Relaxed structures from a DFT study of a free-standing (011) film of 8 cation layers cut from monoclinic (P21/c) ZrO2; with 3 HCl taken up on each face per 38 Å² cell

They can include metastable forms, forms that only their symmetry keeps from distorting, and reference structures, such as a clean host or a free molecule. Many lattices were held, and may come from another functional. Learned potentials proposed many of the starting structures, and made any amorphous part.

A film (6 Cl, 6 H, 32 O and 16 Zr atoms), relaxed in r2SCAN+rVV10:
60
Lattice="5.1297 0 0 0.84 7.3948 0 0 0 32.4" pbc="T T F"
H 1.493 4.897 6.988
Cl 1.07 1.015 7.46
Cl 3.536 3.693 7.707
H 1.331 6.31 7.659
O 1.234 5.34 7.806
H 5.077 3.12 8.822
Cl 4.433 7.39 8.914
O 0.584 3.051 9.584
Zr 2.231 4.546 9.688
Zr 1.624 1.104 9.911
O 1.689 6.496 10.073
O 2.88 2.661 10.521
O 3.911 5.006 10.723
Zr 5.146 6.551 11.288
O 0.188 1.183 11.48
Zr 4.602 3.169 11.594
O 1.076 4.605 11.697
O 2.62 0.299 11.75
O 3.464 3.68 13.167
Zr 1.418 0.714 13.347
O 5.798 6.626 13.288
O 0.684 2.727 13.499
Zr 1.768 4.701 13.717
O 3.015 6.272 14.176
O 3.065 1.268 14.443
Zr 4.276 2.817 14.991
O 5.348 4.794 15.203
Zr 4.681 6.828 15.275
O 0.279 0.903 15.382
O 2.57 3.866 15.558
O 3.483 7.306 16.841
O 4.935 2.874 17.018
Zr 1.372 4.343 17.125
O 5.835 6.378 17.197
Zr 0.937 0.96 17.409
O 2.148 2.509 17.956
O 3.038 4.9 18.224
Zr 4.285 6.471 18.683
O 4.529 1.05 18.901
Zr 3.796 3.063 19.054
O 5.385 4.545 19.112
O 1.75 0.098 19.232
O 2.594 3.477 20.649
O 4.978 6.566 20.702
Zr 0.612 0.608 20.805
O 5.026 2.594 20.921
Zr 0.908 4.62 21.112
O 2.143 6.165 21.675
O 2.334 1.115 21.879
O 4.366 4.675 22.327
Zr 3.59 2.672 22.489
Zr 3.822 6.624 22.712
O 4.629 0.724 22.816
Cl 1.626 3.787 23.487
H 0.136 0.656 23.578
O 4.82 5.832 24.594
Cl 1.681 0.086 24.693
H 4.724 4.862 24.742
Cl 4.149 2.76 24.939
H 4.563 6.275 25.412

A film (6 Cl, 6 H, 32 O and 16 Zr atoms), relaxed in r2SCAN+rVV10:
60
Lattice="5.1297 0 0 0.84 7.3948 0 0 0 32.6" pbc="T T F"
Cl 5.33 6.067 6.979
H 1.193 6.924 7.059
Cl 1.487 1.079 7.678
Cl 3.067 4.074 7.809
H 4.622 7.179 8.763
H 5.16 3.021 8.976
O 3.545 0.1 9.656
O 0.572 3.001 9.785
Zr 2.233 4.504 9.998
Zr 1.735 1.01 10.131
O 1.631 6.452 10.11
O 2.894 2.632 10.779
O 3.939 4.978 10.909
Zr 5.148 6.566 11.448
O 0.227 1.151 11.693
Zr 4.633 3.138 11.812
O 1.082 4.614 11.907
O 2.59 0.204 12
O 3.477 3.703 13.37
O 5.786 6.614 13.498
Zr 1.394 0.701 13.575
O 0.684 2.728 13.7
Zr 1.767 4.703 13.938
O 2.983 6.271 14.452
O 3.079 1.265 14.621
Zr 4.268 2.822 15.198
O 5.341 4.795 15.421
Zr 4.683 6.834 15.481
O 0.281 0.919 15.59
O 2.549 3.836 15.765
O 3.501 7.356 17.055
O 4.926 2.882 17.228
Zr 1.364 4.355 17.336
O 5.838 6.395 17.399
Zr 0.936 0.976 17.619
O 2.131 2.531 18.192
O 3.049 4.919 18.402
Zr 4.285 6.495 18.888
O 4.526 1.072 19.114
Zr 3.796 3.088 19.258
O 5.386 4.574 19.316
O 1.738 0.099 19.438
O 2.599 3.523 20.855
O 4.976 6.592 20.909
Zr 0.61 0.638 21.012
O 5.028 2.627 21.124
Zr 0.908 4.655 21.318
O 2.138 6.199 21.894
O 2.338 1.148 22.074
O 4.366 4.708 22.537
Zr 3.591 2.706 22.692
Zr 3.823 6.657 22.918
O 4.63 0.759 23.019
Cl 1.62 3.808 23.69
H 0.136 0.691 23.782
O 4.821 5.866 24.804
Cl 1.683 0.125 24.897
H 4.725 4.896 24.95
Cl 4.145 2.795 25.143
H 4.554 6.307 25.621

A film (6 Cl, 6 H, 32 O and 16 Zr atoms), relaxed in r2SCAN+rVV10:
60
Lattice="5.1297 0 0 0.84 7.3948 0 0 0 32" pbc="T T F"
H 1.49 4.845 6.992
Cl 1.071 0.966 7.465
Cl 3.528 3.635 7.714
H 1.326 6.259 7.661
O 1.228 5.289 7.809
H 5.076 3.072 8.829
Cl 4.437 7.358 8.922
O 0.583 3.004 9.591
Zr 2.229 4.502 9.693
Zr 1.621 1.058 9.918
O 1.688 6.45 10.071
O 2.872 2.616 10.542
O 3.918 4.959 10.71
Zr 5.145 6.505 11.29
O 0.183 1.138 11.486
Zr 4.602 3.127 11.6
O 1.077 4.569 11.701
O 2.61 0.237 11.755
O 3.476 3.676 13.173
O 5.793 6.585 13.294
Zr 1.414 0.678 13.351
O 0.684 2.694 13.493
Zr 1.764 4.666 13.722
O 2.995 6.243 14.22
O 3.084 1.235 14.409
Zr 4.274 2.792 14.991
O 5.34 4.765 15.21
Zr 4.685 6.807 15.274
O 0.285 0.888 15.381
O 2.541 3.79 15.554
O 3.511 7.344 16.849
O 4.927 2.85 17.023
Zr 1.368 4.33 17.129
O 5.838 6.367 17.179
Zr 0.94 0.938 17.41
O 2.117 2.499 18.014
O 3.084 4.887 18.129
Zr 4.287 6.466 18.68
O 4.519 1.038 18.906
Zr 3.821 3.073 19.021
O 5.399 4.575 19.113
O 1.701 0.01 19.229
O 2.621 3.595 20.599
O 4.97 6.568 20.722
Zr 0.588 0.643 20.795
O 4.995 2.636 20.881
Zr 0.906 4.632 21.156
O 2.372 1.137 21.723
O 2.101 6.215 21.787
Zr 3.484 2.774 22.427
O 4.371 4.72 22.419
Zr 3.847 6.704 22.663
O 4.623 0.856 22.813
O 1.641 3.619 22.941
H 0.141 0.804 23.558
H 1.379 3.877 23.833
Cl 1.866 0.301 24.623
Cl 3.936 2.96 24.927
H 4.623 4.609 25.008
Cl 5.318 5.81 24.994
